Relaxed structures: Fm-3m Au(111) on I4/mmm Ca2ZnN2(110)

13 cells of Au(111) on 3 of Ca2ZnN2(110), with [1-21] along [1-10]; the film is strained by +0.1% and −0.5% in the plane and +0.3% along its normal. The learned potential PET-MAD placed the film on the substrate, for up to three pairs of terminations. DFT then relaxed up to 6 Å on each side of the interface, with the rest of the substrate held and the rest of the film rigid, and the same atoms of each slab alone.

The interface (Au65Ca54N54Zn27), relaxed in r2SCAN+rVV10:
200
Lattice="5.0392 0 0 -2.5196 18.7945 0 0 0 46.08" pbc="T T F"
Zn 2.52 6.262 6.849
Zn 0 12.527 6.849
Zn -2.519 18.791 6.849
N -0.001 1.822 6.948
Ca 2.521 2.103 6.942
Ca 0.002 4.162 6.941
N 2.513 4.436 6.949
N 2.519 8.087 6.948
Ca 0.001 8.368 6.942
Ca 2.522 10.427 6.941
N -0.007 10.701 6.949
N -0.001 14.352 6.948
Ca 2.521 14.633 6.942
Ca 0.003 16.692 6.941
N 2.513 16.966 6.949
Zn 2.521 -0.001 9.388
N 2.519 1.824 9.392
Ca -0.001 2.037 9.418
Ca 2.519 4.228 9.418
N -0.003 4.439 9.394
Zn 0.001 6.264 9.388
N 0 8.088 9.392
Ca 2.519 8.302 9.418
Ca -0.001 10.493 9.418
N 2.516 10.704 9.394
Zn 2.521 12.529 9.388
N 2.519 14.353 9.392
Ca -0.001 14.566 9.418
Ca 2.519 16.758 9.418
N -0.003 16.969 9.394
Zn 0 0 11.913
N 0 1.826 11.913
Ca 2.52 2.039 11.913
Ca 0 4.226 11.913
N 2.52 4.439 11.913
Zn 2.52 6.265 11.913
N 2.52 8.091 11.913
Ca 0 8.304 11.913
Ca 2.52 10.491 11.913
N 0 10.703 11.913
Zn 0 12.53 11.913
N 0 14.356 11.913
Ca 2.52 14.569 11.913
Ca 0 16.756 11.913
N 2.52 16.968 11.913
Zn 2.52 0 14.432
N 2.52 1.826 14.432
Ca 0 2.039 14.432
Ca 2.52 4.226 14.432
N 0 4.439 14.432
Zn 0 6.265 14.432
N 0 8.091 14.432
Ca 2.52 8.304 14.432
Ca 0 10.491 14.432
N 2.52 10.703 14.432
Zn 2.52 12.53 14.432
N 2.52 14.356 14.432
Ca 0 14.569 14.432
Ca 2.52 16.756 14.432
N 0 16.968 14.432
Zn 0 0 16.952
N 0 1.826 16.952
Ca 2.52 2.039 16.952
Ca 0 4.226 16.952
N 2.52 4.439 16.952
Zn 2.52 6.265 16.952
N 2.52 8.091 16.952
Ca 0 8.304 16.952
Ca 2.52 10.491 16.952
N 0 10.703 16.952
Zn 0 12.53 16.952
N 0 14.356 16.952
Ca 2.52 14.569 16.952
Ca 0 16.756 16.952
N 2.52 16.968 16.952
Zn 2.52 0 19.472
N 2.52 1.826 19.472
Ca 0 2.039 19.472
Ca 2.52 4.226 19.472
N 0 4.439 19.472
Zn 0 6.265 19.472
N 0 8.091 19.472
Ca 2.52 8.304 19.472
Ca 0 10.491 19.472
N 2.52 10.703 19.472
Zn 2.52 12.53 19.472
N 2.52 14.356 19.472
Ca 0 14.569 19.472
Ca 2.52 16.756 19.472
N 0 16.968 19.472
Zn 0 0 21.991
N 0 1.826 21.991
Ca 2.52 2.039 21.991
Ca 0 4.226 21.991
N 2.52 4.439 21.991
Zn 2.52 6.265 21.991
N 2.52 8.091 21.991
Ca 0 8.304 21.991
Ca 2.52 10.491 21.991
N 0 10.703 21.991
Zn 0 12.53 21.991
N 0 14.356 21.991
Ca 2.52 14.569 21.991
Ca 0 16.756 21.991
N 2.52 16.968 21.991
Zn 2.522 0.003 24.504
N 2.516 1.823 24.484
Ca -0.003 2.023 24.471
Ca 2.519 4.221 24.486
N 0 4.44 24.507
Zn 0 6.261 24.513
N -0.001 8.082 24.509
Ca 2.518 8.301 24.488
Ca -0.003 10.501 24.473
N 2.515 10.701 24.485
Zn 2.522 12.522 24.504
N 2.528 14.348 24.527
Ca 0.007 14.557 24.512
Ca 2.526 16.762 24.513
N 0.007 16.971 24.528
N -0.011 1.793 26.847
N -0.013 10.73 26.848
N 2.521 4.417 26.936
N 2.52 8.108 26.94
Ca 2.504 2.03 26.984
Ca -0.008 4.188 26.977
Ca -0.009 8.336 26.98
Ca 2.504 10.494 26.986
N 0.022 14.4 27.017
Ca 2.528 14.564 26.989
Ca 0.007 16.752 26.99
N 2.54 16.916 27.019
Zn 2.509 6.262 27.067
Zn -0.005 12.54 27.134
Zn 2.515 18.777 27.135
Au 2.608 4.688 29.316
Au 2.607 7.822 29.319
Au 0.111 14.826 29.366
Au 2.629 16.48 29.366
Au 0.024 6.254 29.471
Au 0.209 0.562 29.695
Au 0.209 11.946 29.693
Au 2.687 13.369 29.688
Au 0.164 17.931 29.692
Au 0.141 3.375 29.824
Au 0.136 9.131 29.828
Au 2.704 1.913 29.912
Au 2.703 10.592 29.912
Au 1.894 6.255 31.717
Au 1.808 14.995 31.861
Au -0.712 16.31 31.864
Au 4.37 4.861 32.049
Au -0.657 13.523 32.03
Au 1.863 17.781 32.032
Au 1.849 0.413 32.143
Au 4.419 1.909 32.15
Au 1.89 3.463 32.096
Au -0.668 7.648 32.054
Au 1.89 9.045 32.098
Au -0.619 10.604 32.15
Au 1.848 12.097 32.141
Au 3.547 0.473 34.417
Au 1.027 1.919 34.417
Au 3.547 3.364 34.417
Au 1.027 4.81 34.417
Au 3.547 6.256 34.417
Au 1.027 7.702 34.417
Au 3.547 9.147 34.417
Au 1.027 10.593 34.417
Au -1.493 12.039 34.417
Au 1.027 13.484 34.417
Au -1.493 14.93 34.417
Au 1.027 16.376 34.417
Au -1.493 17.822 34.417
Au 0.187 0.468 36.797
Au 2.707 1.914 36.797
Au 0.187 3.359 36.797
Au 2.707 4.805 36.797
Au 0.187 6.251 36.797
Au 2.707 7.697 36.797
Au 0.187 9.142 36.797
Au 2.707 10.588 36.797
Au 0.187 12.034 36.797
Au 2.707 13.48 36.797
Au 0.187 14.925 36.797
Au 2.707 16.371 36.797
Au 0.187 17.817 36.797
Au 1.868 0.469 39.235
Au 4.387 1.914 39.235
Au 1.868 3.36 39.235
Au 4.387 4.806 39.235
Au 1.868 6.252 39.235
Au -0.652 7.697 39.235
Au 1.868 9.143 39.235
Au -0.652 10.589 39.235
Au 1.868 12.035 39.235
Au -0.652 13.48 39.235
Au 1.868 14.926 39.235
Au -0.652 16.372 39.235
Au 1.868 17.818 39.235

The strained slab of Fm-3m Au(111) alone (Au65), relaxed in r2SCAN+rVV10:
65
Lattice="5.0392 0 0 -2.5196 18.7945 0 0 0 23.04" pbc="T T F"
Au 0.182 0.474 6.759
Au 2.702 1.92 6.758
Au 0.182 3.365 6.759
Au 2.702 4.811 6.759
Au 0.182 6.257 6.76
Au 2.701 7.703 6.76
Au 0.182 9.149 6.759
Au 2.702 10.594 6.759
Au 0.182 12.04 6.759
Au 2.702 13.485 6.758
Au 0.182 14.931 6.758
Au 2.701 16.377 6.758
Au 0.182 17.823 6.759
Au 1.863 0.466 9.168
Au 4.381 1.912 9.168
Au 1.862 3.358 9.169
Au 4.381 4.803 9.168
Au 1.862 6.249 9.169
Au -0.658 7.695 9.169
Au 1.862 9.141 9.169
Au -0.657 10.587 9.168
Au 1.862 12.033 9.168
Au -0.658 13.478 9.168
Au 1.862 14.924 9.168
Au -0.657 16.37 9.168
Au 1.863 17.815 9.168
Au 3.541 0.461 11.527
Au 1.021 1.907 11.527
Au 3.541 3.353 11.527
Au 1.021 4.798 11.527
Au 3.541 6.244 11.527
Au 1.021 7.69 11.527
Au 3.541 9.136 11.527
Au 1.021 10.581 11.527
Au -1.499 12.027 11.527
Au 1.021 13.473 11.527
Au -1.499 14.919 11.527
Au 1.021 16.364 11.527
Au -1.499 17.81 11.527
Au 0.181 0.457 13.907
Au 2.701 1.902 13.907
Au 0.181 3.348 13.907
Au 2.701 4.794 13.907
Au 0.181 6.239 13.907
Au 2.701 7.685 13.907
Au 0.181 9.131 13.907
Au 2.701 10.577 13.907
Au 0.181 12.022 13.907
Au 2.701 13.468 13.907
Au 0.181 14.914 13.907
Au 2.701 16.36 13.907
Au 0.181 17.805 13.907
Au 1.861 0.457 16.345
Au 4.381 1.903 16.345
Au 1.861 3.349 16.345
Au 4.381 4.795 16.345
Au 1.861 6.24 16.345
Au -0.658 7.686 16.345
Au 1.861 9.132 16.345
Au -0.658 10.577 16.345
Au 1.861 12.023 16.345
Au -0.658 13.469 16.345
Au 1.861 14.915 16.345
Au -0.658 16.36 16.345
Au 1.861 17.806 16.345
